Relaxed structures: Rb2NiH4

The outermost plane of H on both faces of a (100) film of Rb2NiH4 was replaced by F or Cl. The film has 21 atoms in its cell. They relaxed, at the in-plane lattice that an earlier step gave it.

A (100) film of Rb2NiH4, about 9 Å thick (on the ordered crystal's own axes), relaxed in PBEsol (GPAW):
21
Lattice="5.8621 0 0 0 7.8374 0 0 0 21.0116" pbc="T T F"
H 1.919 3.919 6.606
H 3.943 3.919 6.606
Rb 0 2.091 7.636
Rb 0 5.746 7.636
Ni 2.931 3.919 7.727
H 1.81 3.919 8.787
H 4.052 3.919 8.787
H 1.073 0 9.417
H 4.789 0 9.417
Ni 0 0 10.506
Rb 2.931 1.959 10.506
Rb 2.931 5.879 10.506
H 1.073 0 11.594
H 4.789 0 11.594
H 1.81 3.919 12.224
H 4.052 3.919 12.224
Ni 2.931 3.919 13.285
Rb 0 2.091 13.375
Rb 0 5.746 13.375
H 1.919 3.919 14.406
H 3.943 3.919 14.406

A (100) film of Rb2NiH4, about 9 Å thick (on the ordered crystal's own axes), with F for the outermost H, relaxed in PBEsol (GPAW):
21
Lattice="5.8621 0 0 0 7.8374 0 0 0 20.8045" pbc="T T F"
F 1.611 3.919 6.436
F 4.251 3.919 6.436
Rb 0 2.072 7.316
Rb 0 5.766 7.316
Ni 2.931 3.919 7.752
H 1.935 3.919 8.833
H 3.927 3.919 8.833
H 1.063 0 9.303
H 4.799 0 9.303
Ni 0 0 10.402
Rb 2.931 1.841 10.402
Rb 2.931 5.997 10.402
H 1.063 0 11.502
H 4.799 0 11.502
H 1.935 3.919 11.972
H 3.927 3.919 11.972
Ni 2.931 3.919 13.052
Rb 0 2.072 13.489
Rb 0 5.766 13.489
F 1.611 3.919 14.368
F 4.251 3.919 14.368

A (100) film of Rb2NiH4, about 9 Å thick (on the ordered crystal's own axes), with Cl for the outermost H, relaxed in PBEsol (GPAW):
21
Lattice="5.8621 0 0 0 7.8374 0 0 0 20.8045" pbc="T T F"
Cl 1.504 3.919 5.844
Cl 4.358 3.919 5.844
Rb 0 1.892 7.419
Rb 0 5.945 7.419
Ni 2.931 3.919 7.453
H 1.926 3.919 8.563
H 3.936 3.919 8.563
H 1.082 0 9.326
H 4.78 0 9.326
Ni 0 0 10.402
Rb 2.931 1.942 10.402
Rb 2.931 5.896 10.402
H 1.082 0 11.478
H 4.78 0 11.478
H 1.926 3.919 12.242
H 3.936 3.919 12.242
Rb 0 1.892 13.385
Ni 2.931 3.919 13.351
Rb 0 5.945 13.385
Cl 1.504 3.919 14.961
Cl 4.358 3.919 14.961
